Relaxed structures: P43212 Cu2S(101) on Pm-3m SrTiO3(100)

1 cell of Cu2S(101) on 3 of SrTiO3(100), with [010] along [010]; the film is strained by −0.8% and −1.7% in the plane and +2.1% along its normal. The learned potential PET-MAD placed the film on the substrate, for up to three pairs of terminations. DFT then relaxed up to 6 Å on each side of the interface, with the rest of the substrate held and the rest of the film rigid, and the same atoms of each slab alone.

The strained slab of P43212 Cu2S(101) alone (48 Cu and 24 S atoms), relaxed in r2SCAN+rVV10:
72
Lattice="3.902 0 0 0 11.7059 0 0 0 35.84" pbc="T T F"
S 3.709 8.262 6.773
Cu 1.769 9.17 7.179
S 1.691 0.031 7.809
Cu 3.711 10.345 8.023
Cu 3.736 1.193 8.159
Cu 0.849 7.099 8.272
S 3.265 3.291 8.619
Cu 1.304 4.224 9.161
Cu 2.847 8.345 9.357
Cu 1.826 1.564 9.729
Cu 1.705 10.592 9.776
S 1.891 6.335 9.999
Cu 3.692 2.957 10.809
Cu 3.871 5.615 10.843
S 3.679 9.807 10.866
Cu 1.003 7.942 11.447
Cu 3.047 0.189 11.59
S 1.145 1.339 11.884
S 3.394 4.385 12.658
Cu 2.733 9.444 12.95
Cu 1.461 5.533 13.049
Cu 2.04 2.73 13.439
S 1.429 7.713 13.686
Cu 1.417 11.648 13.694
Cu 3.358 6.947 14.589
S 3.387 10.909 14.606
Cu 0.092 4.188 14.857
Cu 3.404 1.385 15.25
Cu 0.755 9.158 15.347
S 1.438 2.529 15.642
S 3.394 5.708 16.474
Cu 2.733 10.767 16.766
Cu 1.461 6.856 16.865
Cu 2.04 4.053 17.256
Cu 1.417 1.265 17.51
S 1.429 9.037 17.502
S 3.387 0.526 18.422
Cu 3.358 8.271 18.405
Cu 0.092 5.511 18.673
Cu 3.404 2.708 19.066
Cu 0.755 10.481 19.163
S 1.438 3.852 19.458
S 3.394 7.031 20.29
Cu 2.733 0.384 20.582
Cu 1.461 8.179 20.681
Cu 2.04 5.376 21.072
Cu 1.417 2.588 21.326
S 1.429 10.36 21.318
S 3.387 1.849 22.238
Cu 3.358 9.594 22.221
Cu 0.092 6.834 22.489
Cu 3.404 4.031 22.882
Cu 0.755 0.098 22.979
S 1.438 5.176 23.274
S 3.078 8.225 24.042
Cu 1.08 9.396 24.336
Cu 3.045 1.564 24.52
Cu 1.938 3.897 25.053
Cu 1.75 6.592 25.121
S 1.677 11.486 25.06
S 3.86 3.25 25.916
Cu 3.602 10.726 26.148
Cu 3.77 7.997 26.179
Cu 0.901 1.247 26.61
Cu 3.24 5.296 26.8
S 1.304 6.243 27.305
Cu 2.77 2.509 27.628
Cu 1.76 8.34 27.745
Cu 1.668 10.833 27.934
S 3.607 9.526 28.1
Cu 3.616 0.348 28.703
S 1.665 1.299 29.052

The interface (48 Cu, 45 O, 24 S, 15 Sr and 15 Ti atoms), relaxed in r2SCAN+rVV10:
147
Lattice="3.902 0 0 0 11.7059 0 0 0 56" pbc="T T F"
O 1.948 1.948 7.228
O 1.948 5.85 7.228
O 1.948 9.752 7.228
Sr 0.004 0.002 7.437
Sr 0.004 3.904 7.437
Sr 0.004 7.806 7.437
Ti 1.952 1.952 9.129
Ti 1.952 5.854 9.129
Ti 1.952 9.756 9.129
O 3.901 1.949 9.174
O 1.95 3.9 9.173
O 3.901 5.851 9.174
O 1.95 7.802 9.173
O 3.901 9.753 9.174
O 1.95 11.704 9.173
O 1.95 1.949 11.14
O 1.95 5.851 11.14
O 1.95 9.753 11.14
Sr 0.002 0.001 11.182
Sr 0.002 3.903 11.182
Sr 0.002 7.805 11.182
O 1.951 0 13.075
O 0 1.951 13.075
Ti 1.951 1.951 13.075
O 1.951 3.902 13.075
O 0 5.853 13.075
Ti 1.951 5.853 13.075
O 1.951 7.804 13.075
O 0 9.755 13.075
Ti 1.951 9.755 13.075
Sr 0 0 15.026
O 1.951 1.951 15.026
Sr 0 3.902 15.026
O 1.951 5.853 15.026
Sr 0 7.804 15.026
O 1.951 9.755 15.026
O 1.951 0 16.977
O 0 1.951 16.977
Ti 1.951 1.951 16.977
O 1.951 3.902 16.977
O 0 5.853 16.977
Ti 1.951 5.853 16.977
O 1.951 7.804 16.977
O 0 9.755 16.977
Ti 1.951 9.755 16.977
Sr 0 0 18.928
O 1.951 1.951 18.928
Sr 0 3.902 18.928
O 1.951 5.853 18.928
Sr 0 7.804 18.928
O 1.951 9.755 18.928
O 1.951 0.019 20.813
O 0.009 5.848 20.845
O 0.001 1.947 20.915
Ti 1.953 1.924 20.855
O 1.954 3.876 20.858
Ti 1.935 5.811 20.869
O 1.952 7.815 20.916
O 0.001 9.759 20.866
Ti 1.939 9.751 20.85
O 1.98 5.744 22.788
Sr 3.876 7.729 22.794
O 1.951 9.949 22.802
Sr 0.013 0.013 22.922
O 1.947 1.882 22.896
Sr 3.899 3.868 22.904
O 1.916 7.815 24.421
Ti 1.946 9.676 24.631
Ti 1.861 5.782 24.702
O 0.034 5.862 24.663
O 3.88 9.615 24.732
O 3.864 1.926 24.809
Ti 2.039 1.958 24.762
O 1.942 3.888 24.776
O 1.909 11.66 24.919
Cu 0.01 8.173 26.238
Cu 1.625 11.522 26.839
S 2.166 6.722 27.078
Cu 2.018 8.995 27.578
Cu 0.134 5.957 27.911
S 0.114 10.106 27.916
S 1.956 1.616 28.202
Cu 3.892 2.578 28.722
Cu 0.691 0.081 29.44
Cu 1.994 6.519 29.456
S 0.627 4.606 29.602
Cu 0.666 8.846 29.734
Cu 2.518 1.407 30.499
Cu 2.612 4.046 30.55
S 2.589 8.223 30.742
Cu 3.898 6.226 31.14
Cu 1.907 10.387 31.363
S 3.885 11.5 31.586
S 2.186 2.813 32.395
Cu 1.526 7.872 32.687
Cu 0.254 3.961 32.786
Cu 0.832 1.159 33.176
S 0.222 6.142 33.423
Cu 0.209 10.076 33.431
Cu 2.15 5.376 34.326
S 2.179 9.338 34.343
Cu 2.787 2.616 34.594
Cu 2.196 11.519 34.987
Cu 3.45 7.586 35.084
S 0.231 0.958 35.379
S 2.186 4.136 36.211
Cu 1.526 9.196 36.503
Cu 0.254 5.284 36.602
Cu 0.832 2.482 36.993
S 0.222 7.465 37.239
Cu 0.209 11.399 37.247
Cu 2.15 6.699 38.142
S 2.179 10.661 38.159
Cu 2.787 3.939 38.41
Cu 2.196 1.137 38.803
Cu 3.45 8.909 38.9
S 0.231 2.281 39.195
S 2.186 5.459 40.027
Cu 1.526 10.519 40.319
Cu 0.254 6.607 40.418
Cu 0.832 3.805 40.809
Cu 0.209 1.016 41.063
S 0.222 8.788 41.055
S 2.179 0.278 41.975
Cu 2.15 8.022 41.958
Cu 2.787 5.263 42.227
Cu 2.196 2.46 42.62
Cu 3.45 10.232 42.716
S 0.231 3.604 43.011
S 1.87 6.653 43.779
Cu 3.775 7.825 44.074
Cu 1.837 11.699 44.258
Cu 0.731 2.326 44.791
S 0.469 9.914 44.798
Cu 0.542 5.02 44.858
S 2.652 1.678 45.653
Cu 2.562 6.425 45.916
Cu 2.394 9.154 45.885
Cu 3.596 11.381 46.347
Cu 2.032 3.724 46.537
S 0.096 4.671 47.043
Cu 1.562 0.938 47.365
Cu 0.553 6.768 47.482
Cu 0.46 9.262 47.672
S 2.399 7.954 47.837
Cu 2.408 10.483 48.44
S 0.458 11.434 48.79
